Relaxed surfaces of PtNi3 (P2/m)

Miller indices refer to the conventional cell with roughly a = 4.4 Å, b = 2.6 Å, c = 8.5 Å, beta = 100.0°. A slab's termination, or an adsorbate's site, needn't be the most stable one. Unless it was free, the lattice is the bulk crystal's, which may come from another functional.

A (001) slab (12 Ni and 4 Pt atoms, net moment 9.7 μB), relaxed in RPBE:
16
Lattice="2.6616 0 0 0 4.4719 0 0 0 28.9019" pbc="T T F"
Pt 0 0.894 7.113
Ni 1.331 3.129 7.171
Ni 1.331 1.635 9.242
Ni 0 3.835 9.227
Ni 1.331 0.081 11.201
Ni 0 2.354 11.217
Pt 0 0.828 13.33
Ni 1.331 3.048 13.308
Ni 1.331 1.424 15.594
Pt 0 3.643 15.572
Ni 0 2.118 17.685
Ni 1.331 4.391 17.701
Ni 0 0.637 19.675
Ni 1.331 2.837 19.66
Ni 1.331 1.343 21.731
Pt 0 3.577 21.789

A (001) slab with O added as an adsorbate (48 Ni, 1 O and 16 Pt atoms, net moment 38.3 μB), relaxed in RPBE with the first 32 atoms held:
65
Lattice="5.3232 4.4719 0 -5.3232 4.4719 0 0 0 28.9019" pbc="T T F"
Pt 0 0.894 5.863
Ni -1.331 3.129 5.921
Ni 1.331 3.129 5.921
Pt -2.662 5.366 5.863
Pt 0 5.366 5.863
Pt 2.662 5.366 5.863
Ni -1.331 7.6 5.921
Ni 1.331 7.6 5.921
Ni -1.331 1.635 7.992
Ni 1.331 1.635 7.992
Ni -2.662 3.835 7.977
Ni 0 3.835 7.977
Ni 2.662 3.835 7.977
Ni -1.331 6.106 7.992
Ni 1.331 6.106 7.992
Ni 0 8.307 7.977
Ni -2.662 2.354 9.967
Ni 0 2.354 9.967
Ni 2.662 2.354 9.967
Ni -3.992 4.553 9.951
Ni -1.331 4.553 9.951
Ni 1.331 4.553 9.951
Ni 3.992 4.553 9.951
Ni 0 6.826 9.967
Pt 0 0.828 12.08
Ni -1.331 3.048 12.058
Ni 1.331 3.048 12.058
Pt -2.662 5.3 12.08
Pt 0 5.3 12.08
Pt 2.662 5.3 12.08
Ni -1.331 7.52 12.058
Ni 1.331 7.52 12.058
Ni -1.329 1.427 14.342
Ni 1.329 1.427 14.342
Pt -2.661 3.647 14.327
Pt 0 3.647 14.324
Pt 2.661 3.647 14.327
Ni -1.334 5.899 14.347
Ni 1.334 5.899 14.347
Pt 0 8.118 14.318
Ni 0 2.123 16.441
Ni -3.992 4.393 16.45
Ni 3.992 4.393 16.45
Ni -2.674 6.59 16.437
Ni 0 6.596 16.423
Ni 2.674 6.59 16.437
Ni -1.324 4.402 16.455
Ni 1.324 4.402 16.455
Ni 0 0.639 18.428
Ni -1.319 2.847 18.416
Ni 1.319 2.847 18.416
Ni -2.696 5.123 18.436
Ni 0 5.094 18.443
Ni 2.696 5.123 18.436
Ni -1.337 7.297 18.385
Ni 1.337 7.297 18.385
Pt -2.691 3.584 20.512
Pt 2.691 3.584 20.512
Ni -1.348 5.803 20.452
Ni 1.348 5.803 20.452
Pt 0 7.976 20.508
Ni -1.336 1.323 20.6
Ni 1.336 1.323 20.6
Pt 0 3.657 20.614
O 0 1.939 21.74

A (001) slab with O added as an adsorbate (48 Ni, 1 O and 16 Pt atoms, net moment 38.7 μB), relaxed in RPBE with the first 32 atoms held:
65
Lattice="5.3232 4.4719 0 -5.3232 4.4719 0 0 0 28.9019" pbc="T T F"
Pt 0 0.894 5.863
Ni -1.331 3.129 5.921
Ni 1.331 3.129 5.921
Pt -2.662 5.366 5.863
Pt 0 5.366 5.863
Pt 2.662 5.366 5.863
Ni -1.331 7.6 5.921
Ni 1.331 7.6 5.921
Ni -1.331 1.635 7.992
Ni 1.331 1.635 7.992
Ni -2.662 3.835 7.977
Ni 0 3.835 7.977
Ni 2.662 3.835 7.977
Ni -1.331 6.106 7.992
Ni 1.331 6.106 7.992
Ni 0 8.307 7.977
Ni -2.662 2.354 9.967
Ni 0 2.354 9.967
Ni 2.662 2.354 9.967
Ni -3.992 4.553 9.951
Ni -1.331 4.553 9.951
Ni 1.331 4.553 9.951
Ni 3.992 4.553 9.951
Ni 0 6.826 9.967
Pt 0 0.828 12.08
Ni -1.331 3.048 12.058
Ni 1.331 3.048 12.058
Pt -2.662 5.3 12.08
Pt 0 5.3 12.08
Pt 2.662 5.3 12.08
Ni -1.331 7.52 12.058
Ni 1.331 7.52 12.058
Ni -1.332 1.431 14.343
Ni 1.332 1.431 14.343
Pt -2.66 3.651 14.325
Pt 0 3.651 14.325
Pt 2.66 3.651 14.325
Ni -1.331 5.903 14.344
Ni 1.331 5.903 14.344
Pt 0 8.121 14.325
Ni 0 2.131 16.435
Ni -3.99 4.406 16.449
Ni 3.99 4.406 16.449
Ni -2.658 6.6 16.439
Ni 0 6.606 16.443
Ni 2.658 6.6 16.439
Ni -1.335 4.401 16.456
Ni 1.335 4.401 16.456
Ni 0 0.656 18.409
Ni -1.309 2.858 18.417
Ni 1.309 2.858 18.417
Ni -2.643 5.141 18.439
Ni 0 5.12 18.419
Ni 2.643 5.141 18.439
Ni -1.332 7.315 18.408
Ni 1.332 7.315 18.408
Ni -1.337 1.37 20.462
Ni 1.337 1.37 20.462
Pt -2.683 3.59 20.512
Pt 2.683 3.59 20.512
Pt 0 8.127 20.516
Pt 0 3.528 20.628
Ni -1.342 5.854 20.615
Ni 1.342 5.854 20.615
O 0 5.247 21.764
